Relaxed crystal structures

PbHo5Te4 (I4/m), relaxed in r2SCAN+rVV10:
{"group": "I4/m", "cell": {"a": 9.674, "c": 6.103}, "sites": [["Pb", "2a", 0, 0, 0], ["Ho", "2b", 0, 0, 0.5], ["Ho", "8h", 0.1004, 0.2933, 0], ["Te", "8h", 0.1974, 0.5974, 0]]}

Y5BiTe4 (Immm), relaxed in r2SCAN+rVV10:
{"group": "Immm", "cell": {"a": 4.363, "b": 6.168, "c": 21.82}, "sites": [["Y", "2a", 0, 0, 0], ["Y", "4i", 0, 0, 0.2002], ["Y", "4i", 0, 0, 0.3993], ["Bi", "2d", 0.5, 0, 0.5], ["Te", "4j", 0.5, 0, 0.1004], ["Te", "4j", 0.5, 0, 0.2995]]}

PbY5Te4 (Immm), relaxed in r2SCAN+rVV10:
{"group": "Immm", "cell": {"a": 4.377, "b": 6.158, "c": 21.793}, "sites": [["Y", "2a", 0, 0, 0], ["Y", "4i", 0, 0, 0.2011], ["Y", "4i", 0, 0, 0.4032], ["Pb", "2d", 0.5, 0, 0.5], ["Te", "4j", 0.5, 0, 0.1012], ["Te", "4j", 0.5, 0, 0.3008]]}

Nd5AlTe4 (I4/m), relaxed in r2SCAN+rVV10:
{"group": "I4/m", "cell": {"a": 10.004, "c": 6.306}, "sites": [["Nd", "2a", 0, 0, 0], ["Nd", "8h", 0.2123, 0.4037, 0], ["Al", "2b", 0, 0, 0.5], ["Te", "8h", 0.0958, 0.6977, 0]]}

La5SbTe4 (R-3m), relaxed in r2SCAN+rVV10:
{"group": "R-3m", "cell": {"a": 4.583, "c": 55.962}, "sites": [["La", "3a", 0, 0, 0], ["La", "6c", 0, 0, 0.1992], ["La", "6c", 0, 0, 0.3994], ["Te", "6c", 0, 0, 0.0997], ["Te", "6c", 0, 0, 0.3002], ["Sb", "3b", 0, 0, 0.5]]}

Th5SbTe4 (I4/m), relaxed in r2SCAN+rVV10:
{"group": "I4/m", "cell": {"a": 9.972, "c": 6.307}, "sites": [["Sb", "2a", 0, 0, 0], ["Th", "2b", 0, 0, 0.5], ["Th", "8h", 0.1, 0.2973, 0], ["Te", "8h", 0.1992, 0.5995, 0]]}
